Relaxed surfaces of LaPbO (P4/nmm)

Miller indices refer to the conventional cell with roughly a = 4.2 Å, c = 8.6 Å. A slab's termination, or an adsorbate's site, needn't be the most stable one. Unless it was free, the lattice is the bulk crystal's, which may come from another functional.

A (102) slab with OH added as an adsorbate (1 H, 12 La, 13 O and 12 Pb atoms), relaxed in RPBE with the first 22 atoms held:
38
Lattice="8.4506 0 0 0 12.0325 0 0 0 23.1596" pbc="T T F"
O 3.169 11.188 6.725
O 7.394 11.188 6.725
Pb 1.056 5.533 7.241
Pb 5.282 5.533 7.241
Pb 3.169 3.213 7.291
Pb 7.394 3.213 7.291
La 3.169 8.912 7.315
La 7.394 8.912 7.315
La 1.056 12.005 7.436
La 5.282 12.005 7.436
O 1.056 9.702 8.007
O 5.282 9.702 8.007
O 3.169 8.323 9.578
O 7.394 8.323 9.578
Pb 1.056 2.794 10.059
Pb 5.282 2.794 10.059
La 3.169 6.009 10.263
La 7.394 6.009 10.263
La 1.056 9.153 10.397
La 5.282 9.153 10.397
Pb 3.169 0.336 10.601
Pb 7.394 0.336 10.601
O 1.033 6.892 11.148
O 5.305 6.892 11.148
O 7.394 5.283 12.491
O 3.169 5.47 12.688
La 3.169 3.215 13.224
Pb 7.394 10.135 13.222
La 7.394 3.077 13.255
La 0.931 6.198 13.445
La 5.407 6.198 13.445
Pb 3.169 9.596 13.41
Pb 1.352 0.051 13.496
Pb 4.986 0.051 13.495
O 1.019 3.924 13.944
O 5.319 3.924 13.943
O 7.394 6.829 14.834
H 7.394 7.534 15.5

A (102) slab with OH added as an adsorbate (1 H, 12 La, 13 O and 12 Pb atoms), relaxed in RPBE with the first 22 atoms held:
38
Lattice="8.4506 0 0 0 12.0325 0 0 0 23.1596" pbc="T T F"
O 3.169 11.188 6.725
O 7.394 11.188 6.725
Pb 1.056 5.533 7.241
Pb 5.282 5.533 7.241
Pb 3.169 3.213 7.291
Pb 7.394 3.213 7.291
La 3.169 8.912 7.315
La 7.394 8.912 7.315
La 1.056 12.005 7.436
La 5.282 12.005 7.436
O 1.056 9.702 8.007
O 5.282 9.702 8.007
O 3.169 8.323 9.578
O 7.394 8.323 9.578
Pb 1.056 2.794 10.059
Pb 5.282 2.794 10.059
La 3.169 6.009 10.263
La 7.394 6.009 10.263
La 1.056 9.153 10.397
La 5.282 9.153 10.397
Pb 3.169 0.336 10.601
Pb 7.394 0.336 10.601
O 1.056 6.899 11.091
O 5.282 6.871 11.137
O 3.206 5.435 12.643
O 7.357 5.435 12.643
La 3.169 3.146 13.237
La 7.394 3.146 13.237
Pb 3.242 9.843 13.325
Pb 7.322 9.843 13.325
Pb 5.282 0.117 13.399
La 5.282 6.201 13.385
Pb 1.056 12.022 13.43
La 1.056 6.219 13.49
O 1.056 3.841 13.882
O 5.282 3.971 13.974
O 1.056 7.077 15.512
H 1.056 7.756 16.199

A (102) slab (12 La, 12 O and 12 Pb atoms), relaxed in RPBE with the first 22 atoms held:
36
Lattice="8.4506 0 0 0 12.0325 0 0 0 23.1596" pbc="T T F"
O 3.169 11.188 6.725
O 7.394 11.188 6.725
Pb 1.056 5.533 7.241
Pb 5.282 5.533 7.241
Pb 3.169 3.213 7.291
Pb 7.394 3.213 7.291
La 3.169 8.912 7.315
La 7.394 8.912 7.315
La 1.056 12.005 7.436
La 5.282 12.005 7.436
O 1.056 9.702 8.007
O 5.282 9.702 8.007
O 3.169 8.323 9.578
O 7.394 8.323 9.578
Pb 1.056 2.794 10.059
Pb 5.282 2.794 10.059
La 3.169 6.009 10.263
La 7.394 6.009 10.263
La 1.056 9.153 10.397
La 5.282 9.153 10.397
Pb 3.169 0.336 10.601
Pb 7.394 0.336 10.601
O 1.054 6.852 11.139
O 5.284 6.852 11.139
O 3.169 5.437 12.654
O 7.394 5.438 12.66
La 3.169 3.127 13.205
La 7.394 3.136 13.211
La 1.058 6.221 13.363
La 5.28 6.221 13.363
Pb 7.394 9.629 13.433
Pb 1.095 11.893 13.421
Pb 5.244 11.893 13.42
Pb 3.169 9.562 13.456
O 1.057 3.936 13.931
O 5.281 3.936 13.931
